Relaxed point defects in Sr3S4Ag2 (R-3m)

Each is one defect in a periodic cell, named by the atoms that it adds and removes. Nearby atoms may have rearranged, and its site needn't be the most stable one. Unless it was free, the lattice is the bulk crystal's, which may come from another functional.

Sr in place of one S atom (Ag14S27Sr22, charge +3, atomic moments summing to 0.2 μB), relaxed in r2SCAN+rVV10:
63
Lattice="-10.6419 3.6865 0 -2.1284 11.0594 0 0 -4.9153 -13.9173" pbc="T T T"
S -4.251 0.007 -12.276
S -10.65 3.69 -12.263
S -2.124 3.691 -12.261
S -8.529 -0.003 -12.22
S -6.384 3.685 -12.243
S -8.518 7.367 -12.245
S -4.245 7.367 -12.229
Sr -6.379 1.226 -10.593
Sr -2.132 1.238 -10.61
Sr -10.65 1.276 -10.597
Sr -8.512 4.922 -10.559
Sr -4.284 4.887 -10.614
Sr -10.609 8.584 -10.613
Sr -6.382 8.608 -10.599
S -2.106 -1.196 -8.872
S -8.561 2.464 -8.86
S -4.276 2.472 -8.864
S -6.33 6.113 -8.859
S -10.623 6.215 -8.859
S -8.523 9.792 -8.866
Ag -4.29 0.002 -7.971
Ag -10.655 3.79 -7.974
Ag -6.428 3.655 -7.948
Ag -8.41 7.335 -7.938
Ag -7.813 0.396 -7.683
Ag -4.949 7.834 -7.657
Ag -2.145 2.782 -7.636
Sr -2.141 6.086 -7.181
Ag -2.122 -0.865 -6.218
Ag -4.51 2.342 -6.157
Ag -8.667 2.63 -6.174
Ag -8.324 9.681 -6.168
Ag -6.399 5.957 -6.123
Ag -10.422 6.19 -6.149
S -2.14 3.749 -5.266
S -4.178 7.323 -5.282
S -10.716 10.995 -5.288
S -4.27 -0.008 -5.182
S -6.492 3.588 -5.208
S -10.677 3.816 -5.203
S -8.377 7.327 -5.203
Ag -2.13 6.134 -4.288
Sr -6.437 1.152 -3.496
Sr -2.168 1.292 -3.486
Sr -8.516 4.909 -3.457
Sr -6.297 8.592 -3.499
Sr -4.523 4.745 -3.419
Sr -10.37 8.441 -3.43
Sr -2.134 8.906 -3.441
S -4.298 2.41 -1.769
S -8.488 2.465 -1.768
S -10.644 6.108 -1.764
S -2.13 6.137 -1.813
S -6.416 6.157 -1.767
S -8.461 9.81 -1.777
S -4.267 9.873 -1.77
Sr -2.139 3.666 -0.073
Sr -4.269 7.382 -0.078
Sr -10.618 11.051 -0.078
Sr -10.64 3.695 -0.04
Sr -6.393 3.682 -0.034
Sr -8.508 7.369 -0.034
Sr -6.39 11.055 -0.046

Sr in place of one S atom (Ag14S27Sr22, charge +1, atomic moments summing to 0.5 μB), loosely relaxed in r2SCAN+rVV10:
63
Lattice="-10.6419 3.6865 0 -2.1284 11.0594 0 0 -4.9153 -13.9173" pbc="T T T"
S -6.562 3.571 -12.274
S -10.659 3.875 -12.255
S -8.315 7.347 -12.254
S -4.236 0.01 -12.156
S -8.613 -0.075 -12.055
S -2.129 3.847 -11.97
S -4.091 7.294 -11.975
Sr -10.505 1.786 -10.479
Sr -4.771 4.606 -10.501
Sr -10.091 8.442 -10.473
Sr -6.417 1.131 -10.413
Sr -8.53 4.985 -10.413
Sr -6.191 8.633 -10.356
Sr -2.146 1.325 -10.347
Sr -2.179 6.11 -10.1
S -10.662 6.24 -8.756
S -6.449 6.184 -8.763
S -1.991 -1.199 -8.747
S -4.319 2.36 -8.739
S -8.405 2.608 -8.734
S -8.334 9.819 -8.712
Ag -10.646 11.067 -8.153
Ag -4.098 -0.052 -7.73
Ag -10.596 3.812 -7.744
Ag -6.312 3.765 -7.664
Ag -2.771 4.088 -7.711
Ag -8.522 7.35 -7.701
Ag -4.187 6.48 -7.647
Ag -1.786 6.249 -6.452
Ag -2.063 -1.37 -6.136
Ag -8.554 2.401 -6.107
Ag -10.769 6.226 -6.128
Ag -8.578 9.87 -6.101
Ag -4.308 2.378 -5.966
Ag -6.48 6.156 -5.939
S -4.265 -0.04 -5.113
S -10.649 3.689 -5.134
S -6.413 3.678 -5.084
S -2.164 3.658 -5.122
S -8.569 7.383 -5.098
S -4.304 7.362 -5.13
S -10.633 11.074 -5.14
Sr -6.389 1.218 -3.452
Sr -2.139 1.206 -3.49
Sr -8.55 4.913 -3.469
Sr -4.249 4.923 -3.476
Sr -10.689 8.607 -3.476
Sr -6.405 8.592 -3.463
Sr -2.151 8.583 -3.507
S -4.245 2.446 -1.697
S -8.52 2.479 -1.714
S -10.692 6.134 -1.711
S -6.402 6.137 -1.7
S -2.134 6.164 -1.686
S -8.535 9.834 -1.711
S -4.234 9.798 -1.7
Sr -8.583 7.344 -0.091
Sr -6.345 11.026 -0.077
Sr -10.632 11.135 -0.056
Sr -10.638 3.683 -0.039
Sr -6.352 3.706 -0.033
Sr -2.148 3.7 -0.007
Sr -4.268 7.345 -0.014

Sr in place of one S atom (Ag14S27Sr22, charge -1, atomic moments summing to 0.5 μB), relaxed in r2SCAN+rVV10:
63
Lattice="-10.6419 3.6865 0 -2.1284 11.0594 0 0 -4.9153 -13.9173" pbc="T T T"
Sr -6.358 -1.219 -13.9
Sr -2.15 -1.207 -13.885
Sr -4.299 2.425 -13.876
Sr -10.625 6.186 -13.915
S -8.578 -0.056 -12.227
S -6.536 3.581 -12.214
S -2.148 3.724 -12.189
S -10.693 3.787 -12.188
S -4.187 7.318 -12.227
S -8.374 7.366 -12.228
S -4.281 -0.009 -12.118
Sr -2.148 6.108 -10.67
Sr -2.209 1.351 -10.355
Sr -4.694 4.594 -10.355
Sr -8.563 4.987 -10.436
Sr -6.122 8.555 -10.353
Sr -10.153 8.469 -10.307
Sr -6.601 1.045 -10.213
Sr -10.584 1.681 -10.223
S -2.078 -1.037 -8.687
S -4.425 2.32 -8.73
S -8.478 2.727 -8.676
S -6.472 6.124 -8.735
S -10.701 6.197 -8.705
S -8.167 9.647 -8.701
Ag -11.208 10.677 -8.228
Ag -2.157 4.317 -8.06
Ag -3.78 6.738 -8.104
Ag -10.622 3.829 -7.669
Ag -8.511 7.257 -7.666
Ag -4.193 0.007 -7.633
Ag -6.361 3.704 -7.642
Ag -4.112 2.56 -6.167
Ag -8.724 9.905 -6.239
Ag -2.09 -1.327 -6.107
Ag -8.547 2.356 -6.12
Ag -10.713 6.246 -6.066
Ag -6.254 6.183 -6.121
Ag -2.079 6.204 -6.031
S -4.26 0.003 -5.078
S -10.641 3.7 -5.069
S -6.371 3.698 -5.073
S -2.127 3.715 -5.104
S -8.517 7.391 -5.09
S -4.246 7.379 -5.128
S -10.637 11.079 -5.113
Sr -6.364 1.232 -3.487
Sr -2.151 1.245 -3.493
Sr -8.498 4.931 -3.498
Sr -4.249 4.927 -3.459
Sr -10.647 8.628 -3.466
Sr -6.391 8.599 -3.497
Sr -2.128 8.592 -3.481
S -8.48 2.455 -1.751
S -4.247 2.454 -1.706
S -6.398 6.146 -1.715
S -10.67 6.172 -1.75
S -2.133 6.164 -1.69
S -8.52 9.831 -1.722
S -4.272 9.792 -1.745
Sr -10.642 3.676 -0.205
Sr -8.58 7.351 -0.008
Sr -6.362 11.014 -0.02

Sr in place of one Ag atom (Ag13S28Sr22, charge +1), loosely relaxed in r2SCAN+rVV10:
63
Lattice="-10.6419 3.6865 0 -2.1284 11.0594 0 0 -4.9153 -13.9173" pbc="T T T"
Sr -6.392 -1.229 -13.903
Sr -8.516 2.453 -13.903
Sr -6.389 6.143 -13.897
Sr -2.128 6.15 -13.889
S -8.508 0.003 -12.186
S -4.254 -0.001 -12.195
S -10.648 3.693 -12.198
S -6.39 3.675 -12.192
S -2.137 3.675 -12.199
S -8.516 7.373 -12.192
S -4.262 7.384 -12.193
Sr -10.644 1.245 -10.48
Sr -6.382 1.228 -10.488
Sr -2.129 1.225 -10.489
Sr -8.516 4.915 -10.483
Sr -4.277 4.908 -10.487
Sr -10.631 8.589 -10.483
Sr -6.389 8.602 -10.49
S -2.132 6.138 -8.9
S -2.119 -1.194 -8.79
S -4.29 2.443 -8.792
S -8.523 2.485 -8.788
S -10.612 6.135 -8.788
S -6.407 6.12 -8.788
S -8.486 9.806 -8.79
Ag -8.266 0.134 -7.902
Ag -2.13 3.431 -7.926
Ag -4.511 7.524 -7.896
Ag -4.252 -0.004 -7.806
Ag -10.645 3.695 -7.802
Ag -6.393 3.675 -7.805
Ag -8.505 7.37 -7.802
Sr -2.136 6.15 -6.203
Ag -2.126 -1.194 -6.089
Ag -8.531 2.482 -6.1
Ag -4.282 2.454 -6.108
Ag -10.637 6.147 -6.101
Ag -6.408 6.127 -6.098
Ag -8.489 9.813 -6.094
S -4.259 0.001 -5.14
S -2.136 3.612 -5.111
S -10.641 3.687 -5.133
S -6.385 3.69 -5.138
S -8.526 7.373 -5.135
S -4.329 7.418 -5.112
S -10.577 11.097 -5.111
Sr -8.514 4.917 -3.462
Sr -6.36 1.247 -3.439
Sr -2.133 1.202 -3.439
Sr -4.312 4.891 -3.388
Sr -10.597 8.566 -3.385
Sr -6.413 8.616 -3.438
Sr -2.128 8.662 -3.387
S -2.131 6.146 -1.768
S -8.509 2.473 -1.72
S -4.252 2.455 -1.709
S -10.637 6.127 -1.719
S -6.402 6.144 -1.721
S -8.516 9.839 -1.714
S -4.263 9.828 -1.707
Sr -2.124 3.687 -0.003
Sr -4.262 7.366 -0.002
Sr -10.646 11.065 0

One interstitial Ag atom (Ag33S64Sr48, charge +1), relaxed in r2SCAN+rVV10:
145
Lattice="-17.027 0 0 -8.5135 -14.7459 0 -8.5135 4.9153 13.9173" pbc="T T T"
Sr -19.151 -11.056 0
Sr -6.392 -11.056 0
Sr -12.771 -0.005 0
S -23.416 -13.518 1.738
S -19.153 -13.518 1.738
S -14.899 -13.516 1.729
S -10.644 -13.516 1.729
S -21.285 -9.827 1.738
S -17.03 -9.832 1.738
S -12.771 -9.832 1.731
S -8.512 -9.831 1.738
S -19.155 -6.142 1.729
S -14.901 -6.143 1.732
S -10.641 -6.142 1.732
S -6.387 -6.142 1.729
S -17.028 -2.458 1.729
S -12.771 -2.454 1.739
S -8.514 -2.458 1.729
S -4.258 -2.457 1.714
Sr -21.285 -12.288 3.419
Sr -21.285 -4.898 3.449
Sr -19.17 -1.236 3.449
Sr -6.373 -1.236 3.449
Sr -25.555 -12.289 3.458
Sr -17.014 -12.289 3.458
Sr -12.771 -12.289 3.462
Sr -23.419 -8.589 3.458
Sr -19.15 -8.588 3.457
Sr -14.894 -8.599 3.461
Sr -10.648 -8.598 3.46
Sr -17.028 -4.914 3.463
Sr -12.771 -4.92 3.462
Sr -8.514 -4.914 3.463
Sr -14.908 -1.24 3.458
Sr -10.635 -1.24 3.458
S -14.897 -11.062 5.139
S -10.645 -11.062 5.139
S -17.028 -7.371 5.14
S -12.771 -7.373 5.144
S -8.514 -7.37 5.139
S -21.284 -7.323 5.118
S -19.159 -3.685 5.133
S -14.901 -3.687 5.14
S -10.641 -3.687 5.14
S -6.383 -3.685 5.133
S -17.069 -0.024 5.12
S -8.474 -0.023 5.12
S -4.258 -0.004 5.132
S -23.398 -11.067 5.161
S -19.17 -11.067 5.16
S -12.771 0.015 5.161
Ag -25.599 -9.797 6.082
Ag -16.971 -9.797 6.083
Ag -12.771 -9.822 6.106
Ag -21.278 -9.65 6.076
Ag -23.427 -6.127 6.105
Ag -19.142 -6.127 6.106
Ag -14.893 -6.147 6.107
Ag -10.649 -6.147 6.107
Ag -21.285 -2.457 6.101
Ag -17.035 -2.477 6.106
Ag -12.771 -2.515 6.086
Ag -8.508 -2.477 6.106
Ag -15.05 1.141 6.077
Ag -10.497 1.138 6.078
Ag -19.177 1.233 6.105
Ag -6.365 1.233 6.105
Ag -12.773 2.465 7.005
Ag -27.694 -11.064 7.803
Ag -14.875 -11.064 7.803
Ag -23.591 -10.955 7.818
Ag -18.974 -10.969 7.82
Ag -12.771 -7.372 7.811
Ag -25.549 -7.348 7.803
Ag -21.284 -7.324 7.824
Ag -17.02 -7.35 7.804
Ag -23.408 -3.683 7.804
Ag -19.161 -3.683 7.804
Ag -14.916 -3.704 7.804
Ag -10.627 -3.703 7.804
Ag -12.778 -0.192 7.832
Ag -21.285 -0.006 7.802
Ag -17.072 -0.025 7.822
Ag -8.472 -0.024 7.823
S -21.285 -9.854 8.749
S -29.798 -9.824 8.778
S -25.591 -9.8 8.795
S -16.979 -9.801 8.795
S -27.674 -6.144 8.778
S -23.414 -6.144 8.769
S -19.155 -6.144 8.769
S -14.896 -6.144 8.779
S -25.543 -2.457 8.77
S -21.285 -2.456 8.766
S -17.027 -2.457 8.77
S -12.771 -2.511 8.794
S -23.413 1.232 8.769
S -19.156 1.232 8.769
S -14.882 1.241 8.751
S -10.661 1.24 8.752
Sr -25.541 -4.915 10.447
Sr -21.284 -4.91 10.447
Sr -17.028 -4.915 10.447
Sr -23.409 -1.23 10.447
Sr -19.16 -1.23 10.447
Sr -21.285 2.459 10.447
Sr -27.686 -8.591 10.464
Sr -23.421 -8.591 10.451
Sr -19.148 -8.591 10.451
Sr -14.883 -8.591 10.464
Sr -12.771 -4.932 10.464
Sr -14.905 -1.241 10.454
Sr -10.638 -1.241 10.453
Sr -17.042 2.461 10.452
Sr -12.771 2.458 10.507
Sr -8.5 2.461 10.453
S -29.798 -7.372 12.2
S -25.542 -7.371 12.182
S -21.285 -7.376 12.171
S -17.027 -7.371 12.181
S -27.669 -3.688 12.182
S -23.414 -3.686 12.177
S -19.155 -3.686 12.177
S -14.901 -3.687 12.182
S -25.545 0.003 12.172
S -21.285 0.003 12.177
S -17.025 0.003 12.172
S -12.771 -0.004 12.176
S -23.411 3.688 12.182
S -19.159 3.688 12.182
S -14.904 3.69 12.175
S -10.638 3.69 12.176
Sr -25.543 -9.829 13.914
Sr -21.285 -9.823 13.913
Sr -17.027 -9.829 13.914
Sr -23.411 -6.141 13.912
Sr -19.158 -6.141 13.912
Sr -25.538 -2.457 13.913
Sr -21.285 -2.457 13.912
Sr -17.032 -2.457 13.913
Sr -12.771 -2.458 13.915
Sr -27.664 1.226 13.913
Sr -23.411 1.227 13.913
Sr -19.159 1.227 13.913
Sr -14.905 1.227 13.913
